Relaxed point defects in Cd2LiAl2NaF12 (P312)

Each is one defect in a periodic cell, named by the atoms that it adds and removes. Nearby atoms may have rearranged, and its site needn't be the most stable one. Unless it was free, the lattice is the bulk crystal's, which may come from another functional.

Al in place of one Na atom (Al9Cd8F48Li4Na3, charge +2), loosely relaxed in r2SCAN+rVV10:
72
Lattice="0 0 9.5932 10.1169 0 0 5.0585 8.7615 0" pbc="T T T"
Al 5.082 5.828 0.001
Li 7.587 7.299 0.001
F 1.81 0.141 1.028
F 6.899 0.144 1.002
F 4.032 1.501 1.025
F 9.084 1.549 1.023
F 1.744 2.744 1.024
F 6.784 2.744 1.016
F 4.385 4.501 1.024
F 9.406 4.504 1.015
F 6.572 5.893 1.018
F 11.601 5.902 1
F 4.262 7.094 1.004
F 9.295 7.096 1.023
Cd 7.589 4.381 2.328
Cd 12.662 4.432 2.286
Cd 10.151 8.723 2.289
Cd 15.122 8.75 2.285
F 6.415 2.925 3.698
F 9.438 4.094 3.696
F 11.981 5.99 3.735
F 6.916 6.122 3.701
F 14.12 7.378 3.737
F 11.848 8.538 3.734
F 1.874 0.085 3.812
F 4.046 1.579 3.807
F 9.531 1.56 3.822
F 1.668 2.708 3.811
F 4.174 4.107 3.819
F 9.061 7.472 3.821
Al 2.533 1.456 4.795
Na 7.588 1.464 4.797
Al 5.027 2.901 4.796
Al 10.147 2.905 4.795
Na 5.062 5.838 4.795
Na 10.119 5.84 4.795
Al 7.59 7.335 4.797
Al 12.648 7.302 4.795
F 3.184 0.086 5.782
F 1.016 1.581 5.777
F 5.646 1.559 5.77
F 3.391 2.713 5.778
F 11.007 4.108 5.767
F 6.119 7.47 5.773
F 8.762 2.928 5.893
F 5.738 4.091 5.894
F 13.318 5.99 5.856
F 8.267 6.124 5.894
F 11.178 7.379 5.855
F 13.451 8.538 5.855
Cd 7.588 4.383 7.263
Cd 12.63 4.435 7.306
Cd 10.165 8.749 7.303
Cd 15.141 8.719 7.306
F 3.246 0.138 8.566
F 8.277 0.144 8.59
F 1.025 1.498 8.564
F 6.089 1.545 8.568
F 3.313 2.742 8.562
F 8.389 2.745 8.574
F 5.77 4.504 8.576
F 10.789 4.502 8.566
F 3.575 5.903 8.59
F 8.601 5.894 8.576
F 5.883 7.094 8.569
F 10.912 7.095 8.587
Al 2.528 1.461 9.591
Al 7.587 1.487 9.591
Li 5.061 2.922 9.591
Li 10.114 2.922 9.591
Al 10.093 5.828 9.59
Li 12.646 7.301 9.592

Al in place of one Li atom (Al9Cd8F48Li3Na4, charge +2), relaxed in r2SCAN+rVV10:
72
Lattice="0 0 9.5932 10.1169 0 0 5.0585 8.7615 0" pbc="T T T"
Li 12.67 7.274 0.01
F 6.928 0.147 1.032
F 1.745 0.195 0.961
F 3.994 1.541 1.033
F 9.227 1.661 0.966
F 6.882 2.768 0.962
F 11.658 2.78 0.967
F 9.473 4.325 0.969
F 4.342 4.513 1.009
F 11.608 5.803 0.959
F 6.567 5.884 1.008
F 4.266 7.124 1.008
F 9.314 7.07 1.031
Cd 5.059 -0.001 2.391
Cd 2.586 4.437 2.418
Cd 7.509 4.401 2.418
Cd 5.076 8.683 2.418
F 4.354 1.614 3.738
F 9.464 1.616 3.716
F 6.505 2.933 3.718
F 11.57 3.007 3.714
F 4.299 4.141 3.748
F 9.313 4.135 3.715
F 11.933 6.041 3.715
F 9.068 7.342 3.737
F 14.085 7.341 3.746
F 6.849 8.544 3.717
F 11.871 8.562 3.734
F 6.907 6.029 3.75
Na 2.501 1.474 4.793
Na 7.615 1.474 4.796
Al 5.058 2.884 4.795
Al 10.116 2.919 4.796
Na 5.057 5.837 4.793
Na 10.116 5.808 4.795
Al 7.616 7.316 4.794
Al 12.616 7.317 4.793
F 5.815 4.143 5.84
F 13.326 6.03 5.837
F 6.147 7.341 5.84
F 11.164 7.343 5.849
F 5.763 1.616 5.853
F 10.77 1.617 5.875
F 3.61 2.932 5.872
F 8.662 3.005 5.877
F 10.919 4.136 5.875
F 8.299 6.041 5.873
F 13.384 8.544 5.869
F 8.362 8.562 5.852
Cd 2.607 4.401 7.17
Cd 7.53 4.436 7.171
Cd 5.039 8.682 7.17
Cd 10.116 8.76 7.198
F 3.19 0.149 8.557
F 8.374 0.198 8.627
F 6.121 1.54 8.558
F 11.01 1.662 8.623
F 3.24 2.771 8.629
F 8.58 2.781 8.626
F 10.765 4.326 8.623
F 5.774 4.512 8.582
F 8.628 5.795 8.629
F 3.55 5.883 8.581
F 5.851 7.124 8.58
F 10.919 7.068 8.554
Al 2.564 1.44 9.591
Al 7.552 1.439 9.591
Al 10.119 2.922 9.592
Li 5.053 2.953 9.586
Al 5.058 5.84 9.591
Al 10.117 5.881 9.59
Li 7.559 7.283 9.591

Al in place of one Cd atom (Al9Cd7F48Li4Na4, charge +1), relaxed in r2SCAN+rVV10:
72
Lattice="0 0 9.5932 10.1169 0 0 5.0585 8.7615 0" pbc="T T T"
Li 5.062 2.922 0.038
Al 7.587 1.323 0.083
Al 2.412 1.529 0.084
Al 5.18 5.911 0.081
F 11.77 2.901 0.959
F 9.444 4.498 0.953
F 6.747 5.886 0.957
F 11.614 5.925 0.954
F 9.294 7.088 0.953
F 11.845 8.742 0.965
F 6.868 2.577 1.15
F 3.857 1.529 1.152
F 4.458 4.662 1.151
F 1.433 0.412 1.28
F 9.055 1.046 1.27
F 4.695 7.321 1.27
Cd 7.638 4.362 2.318
Cd 12.642 4.439 2.318
Cd 10.071 8.724 2.315
Al 15.173 8.76 2.41
F 9.717 1.428 3.574
F 14.138 7.704 3.576
F 6.494 8.399 3.579
F 11.664 2.977 3.701
F 9.385 4.027 3.707
F 6.861 5.934 3.703
F 12.054 6.113 3.712
F 8.908 7.384 3.71
F 11.815 8.609 3.707
F 4.51 1.563 3.804
F 6.511 3.125 3.805
F 4.157 4.077 3.805
Na 2.564 1.345 4.597
Na 7.673 1.544 4.589
Na 4.939 5.871 4.595
Na 10.113 5.841 4.743
Al 10.25 2.885 4.788
Al 7.486 7.206 4.791
Al 12.605 7.434 4.794
Al 5.059 2.922 4.855
F 10.9 1.57 5.8
F 8.772 2.895 5.838
F 10.999 4.158 5.807
F 8.214 5.918 5.807
F 13.336 6.151 5.844
F 6.022 7.299 5.804
F 11.128 7.446 5.812
F 8.238 8.476 5.844
F 13.42 8.655 5.803
F 5.875 1.696 5.91
F 3.59 2.828 5.91
F 5.713 4.24 5.911
Cd 10.115 0.002 7.224
Cd 4.96 0.095 7.222
Cd 7.555 4.245 7.218
Cd 2.659 4.416 7.221
F 10.894 4.558 8.505
F 8.625 5.805 8.502
F 10.839 7.15 8.506
F 8.309 0.067 8.608
F 0.965 1.527 8.607
F 5.903 7.162 8.601
F 3.127 0.153 8.748
F 6.071 1.486 8.663
F 8.42 2.625 8.74
F 3.315 2.756 8.661
F 5.794 4.513 8.662
F 3.633 5.977 8.743
Li 7.671 7.201 9.434
Li 12.525 7.277 9.448
Li 10.154 3.03 9.459
Al 10.119 5.837 9.528
